Relaxed surfaces of Na2Ba3Ca5B6N12 (R-3m)

Miller indices refer to the conventional cell with roughly a = 10.8 Å, c = 12.9 Å. A slab's termination, or an adsorbate's site, needn't be the most stable one. Unless it was free, the lattice is the bulk crystal's, which may come from another functional.

A (01-12) slab (12 B, 6 Ba, 10 Ca, 24 N and 4 Na atoms), relaxed in r2SCAN with the first 24 atoms held:
56
Lattice="7.5741 0 0 0 10.7881 0 0 0 25.0729" pbc="T T F"
N 4.152 5.394 11.407
Ca 1.652 5.394 11.519
B 5.497 5.394 11.472
Ba 3.624 2.697 11.632
Ca 7.411 2.697 11.632
N 6.834 5.394 11.553
Ba 3.624 8.091 11.632
Ca 7.411 8.091 11.632
N 0.413 0 11.711
Ca 5.595 0 11.745
B 1.751 0 11.792
N 3.096 0 11.857
N 1.537 3.559 13.216
N 1.537 7.229 13.216
N 5.537 1.72 13.406
N 5.537 9.068 13.406
B 1.564 2.633 14.193
B 1.564 8.155 14.193
Ca 3.569 0 14.29
Na 7.356 0 14.29
Na 3.569 5.394 14.29
Ba 7.356 5.394 14.29
B 5.575 2.633 14.387
B 5.575 8.155 14.387
N 2.06 1.618 8.528
N 2.06 9.17 8.528
Ba 0.054 0 8.633
N 5.163 3.783 8.655
N 5.163 7.005 8.655
Na 3.657 0 8.886
Ca 3.597 5.394 8.902
Na 7.01 5.394 9
B 1.758 2.713 9.192
B 1.758 8.075 9.192
B 5.522 2.704 9.314
B 5.522 8.084 9.314
N 1.516 3.743 10.019
N 1.516 7.045 10.019
N 5.817 1.687 10.15
N 5.817 9.101 10.15
N 1.642 1.765 15.254
N 1.642 9.024 15.254
N 5.555 3.508 15.448
N 5.555 7.28 15.448
Ca 7.296 2.425 16.541
Ca 7.296 8.363 16.541
N 4.096 0 16.694
B 5.443 0 16.733
N 6.796 0 16.721
Ca 1.621 0 16.758
N 3.1 5.394 16.891
Ca 5.592 5.394 16.905
N 0.397 5.394 16.968
B 1.742 5.394 16.966
Ba 3.479 2.745 17.085
Ba 3.479 8.043 17.085

A (10-10) slab (24 B, 12 Ba, 20 Ca, 48 N and 8 Na atoms), relaxed in r2SCAN with the first 56 atoms held:
112
Lattice="10.7881 0 0 0 12.9287 0 0 0 29.3848" pbc="T T F"
Na 0 2.155 12.142
Ca 5.394 2.155 12.142
B 5.394 5.244 12.068
Ca 0 5.524 12.142
Na 0 8.619 12.142
Ba 5.394 8.619 12.142
Ca 0 11.714 12.142
B 5.394 11.994 12.216
N 5.394 4.425 13.137
N 1.72 6.857 13.135
N 9.068 6.857 13.135
N 1.835 0.115 13.202
N 8.953 0.115 13.202
N 5.394 11.167 13.27
B 2.761 0.934 13.736
B 8.027 0.934 13.736
Ba 2.697 4.31 13.699
Ba 8.091 4.31 13.699
B 2.633 7.685 13.662
B 8.155 7.685 13.662
Ca 2.697 10.774 13.699
Ca 8.091 10.774 13.699
N 0 10.381 14.129
N 3.559 8.504 14.197
N 7.229 8.504 14.197
N 3.674 1.762 14.263
N 7.114 1.762 14.263
N 0 4.194 14.261
B 0 9.553 15.182
Ba 0 0 15.256
Na 5.394 0 15.256
Ca 5.394 3.095 15.256
B 0 3.375 15.331
Ca 0 6.464 15.256
Na 5.394 6.464 15.256
Ca 5.394 9.834 15.256
N 3.674 11.167 16.25
N 7.114 11.167 16.25
N 3.559 4.425 16.316
N 7.229 4.425 16.316
N 0 8.735 16.251
N 0 2.548 16.384
Ca 2.697 2.155 16.813
Ca 8.091 2.155 16.813
Ba 2.697 8.619 16.813
Ba 8.091 8.619 16.813
B 2.761 11.994 16.776
B 8.027 11.994 16.776
B 2.633 5.244 16.851
B 8.155 5.244 16.851
N 5.394 1.762 17.243
N 1.835 12.813 17.311
N 8.953 12.813 17.311
N 1.72 6.071 17.377
N 9.068 6.071 17.377
N 5.394 8.504 17.376
N 0 8.085 7.963
Ba 0 4.179 9.014
B 0 7.357 9.046
Na 5.394 8.072 9.125
Ca 5.394 1.259 9.296
Ca 0 9.933 9.344
N 0 12.163 9.417
B 0 0.562 9.494
Na 5.394 4.299 9.627
N 0 1.824 9.874
N 3.794 2.533 10.137
N 6.994 2.533 10.137
N 3.468 8.711 10.162
N 7.32 8.711 10.162
N 0 6.744 10.276
B 2.835 3.403 10.524
B 7.953 3.403 10.524
Ba 2.565 12.858 10.547
Ba 8.223 12.858 10.547
Ca 2.5 6.688 10.736
Ca 8.288 6.688 10.736
B 2.624 9.551 10.74
B 8.164 9.551 10.74
N 1.933 4.299 10.943
N 8.855 4.299 10.943
N 5.394 6.081 11.016
N 5.394 12.819 11.132
N 1.748 10.361 11.372
N 9.04 10.361 11.372
Na 0 4.216 18.158
Na 0 10.499 18.201
Ca 5.394 10.906 18.234
B 5.394 0.93 18.262
Ca 0 1.262 18.304
Ca 0 7.461 18.383
B 5.394 7.754 18.469
Ba 5.394 3.984 18.937
N 1.878 2.321 19.109
N 8.91 2.321 19.109
N 5.394 0.127 19.336
N 1.755 8.587 19.429
N 9.033 8.587 19.429
Ca 2.974 6.467 19.611
Ca 7.814 6.467 19.611
N 5.394 7.068 19.631
B 2.436 3.369 19.751
B 8.352 3.369 19.751
B 2.686 9.472 19.795
B 8.102 9.472 19.795
Ba 2.967 0.039 20.034
Ba 7.821 0.039 20.034
N 3.705 10.319 20.032
N 7.083 10.319 20.032
N 3.106 4.382 20.283
N 7.682 4.382 20.283
Ca 5.394 9.099 20.902

A (11-20) slab (12 B, 6 Ba, 10 Ca, 24 N and 4 Na atoms), relaxed in r2SCAN with the first 24 atoms held:
56
Lattice="7.5741 0 0 -0.2178 10.6318 0 0 0 24.8678" pbc="T T F"
Ba 0 0 11.574
Na 3.787 0 11.574
N 0.522 2.737 11.574
B 1.859 2.818 11.574
Ca 5.704 2.771 11.574
N 3.205 2.883 11.574
Na -0.109 5.316 11.574
Ca 3.678 5.316 11.574
N 4.152 7.749 11.574
B 5.497 7.814 11.574
Ca 1.652 7.861 11.574
N 6.834 7.895 11.574
N 5.646 4.432 13.294
N 1.71 6.2 13.294
N 5.819 1.074 13.409
N 1.537 9.558 13.409
B 1.673 5.219 14.206
B 5.684 5.413 14.206
B 5.793 0.097 14.335
Ca -0.054 2.658 14.271
Ba 3.733 2.658 14.271
Ca -0.163 7.974 14.271
Ba 3.624 7.974 14.271
B 1.564 10.535 14.335
N 1.585 4.267 8.236
N 5.771 6.365 8.236
Ba 3.663 2.73 8.539
Ba 3.693 7.901 8.539
N 1.62 1.151 8.76
N 5.736 9.481 8.76
Ca 0.031 2.774 9.051
B 1.681 5.242 9.123
B 5.676 5.39 9.123
Ca 7.325 7.858 9.051
B 5.787 0.075 9.21
B 1.57 10.557 9.21
N 5.695 1.263 9.836
N 1.661 9.369 9.836
N 5.541 4.432 10.054
N 1.816 6.2 10.054
N 1.652 4.299 15.233
N 5.704 6.333 15.233
N 1.851 0.851 15.311
N 5.505 9.781 15.311
Na 0 0 16.552
Ca 3.787 0 16.555
Na 3.678 5.316 16.551
N 6.95 2.554 16.784
N 0.406 8.078 16.784
Ca 1.809 2.579 16.887
Ca 5.547 8.052 16.887
N 4.261 2.291 17.004
B 5.61 2.423 16.954
Ba -0.109 5.316 17.007
B 1.746 8.209 16.954
N 3.095 8.341 17.004

A (21-31) slab (18 B, 9 Ba, 15 Ca, 36 N and 6 Na atoms), relaxed in r2SCAN with the first 30 atoms held:
84
Lattice="7.5741 0 0 -0.3267 16.8353 0 0 0 25.9488" pbc="T T F"
N 1.537 7.914 11.236
N 1.429 13.501 11.306
Ca 3.678 3.307 11.615
Na 7.465 3.307 11.615
Ba 3.515 11.725 11.615
Ca 7.302 11.725 11.615
N 5.601 9.949 11.924
N 5.492 15.537 11.995
N 4.152 5.612 12.395
Ca 1.652 5.718 12.431
B 5.497 5.674 12.416
N 6.834 5.75 12.442
B 1.455 14.131 12.497
B 5.466 14.314 12.559
N 5.646 1.919 12.962
N 5.428 13.093 13.109
Na 3.569 8.343 13.319
Ba 7.356 8.343 13.319
Ba 3.406 16.761 13.319
Ca 7.193 16.761 13.319
N 1.71 3.593 13.528
N 1.492 14.767 13.675
B 1.673 2.372 14.078
B 5.684 2.555 14.14
N 0.304 10.936 14.195
B 1.642 11.013 14.221
Ca 5.487 10.968 14.206
N 2.987 11.074 14.242
N 1.646 1.15 14.642
N 1.537 6.738 14.713
Ba 3.857 1.68 8.054
N 1.643 3.079 8.177
Ca 3.579 10.097 8.493
N 5.8 0.025 8.705
Ca 7.343 1.85 8.676
N 5.856 5.461 8.753
Na 7.036 10.005 8.786
N 3.96 12.302 8.853
B 5.316 12.361 8.967
B 1.665 3.916 9.201
B 5.701 4.234 9.228
N 6.648 12.341 9.186
Ca 1.501 12.547 9.21
N 5.123 8.877 9.519
Ba 7.05 15.249 9.576
Ba 3.735 6.476 9.726
N 5.501 3.022 9.782
N 1.619 10.227 9.831
Na 3.735 15.43 9.976
Ca 7.447 6.272 10.102
N 1.702 4.732 10.291
B 1.576 9.052 10.541
N 3.191 0.937 10.707
B 5.369 9.367 10.744
N 0.506 0.851 10.82
B 1.846 0.905 10.755
Ca 5.631 0.889 10.87
Na 7.25 13.487 14.77
Ca -0.066 4.94 15.067
Ba 3.551 5.05 15.148
Ca 3.641 13.447 15.19
N 5.744 3.106 15.374
N 5.5 8.886 15.5
N 6.646 15.908 15.579
B 1.549 7.633 15.716
B 5.306 15.866 15.733
N 3.957 15.87 15.781
B 5.616 7.584 15.873
Ca 1.495 15.617 15.85
N 5.756 6.296 16.159
Na 3.724 1.757 16.257
N 5.279 12.122 16.316
Ca -0.186 9.986 16.486
N 1.526 8.609 16.614
Ba 7.465 1.549 16.678
N 1.848 13.446 16.693
Ba 3.491 10.122 16.932
B 6.263 12.275 17.152
N 0.572 3.994 17.271
B 0.896 12.837 17.32
N 3.262 3.769 17.514
B 1.915 3.897 17.489
Ca 5.655 4.445 17.506
N -0.154 12.121 17.859
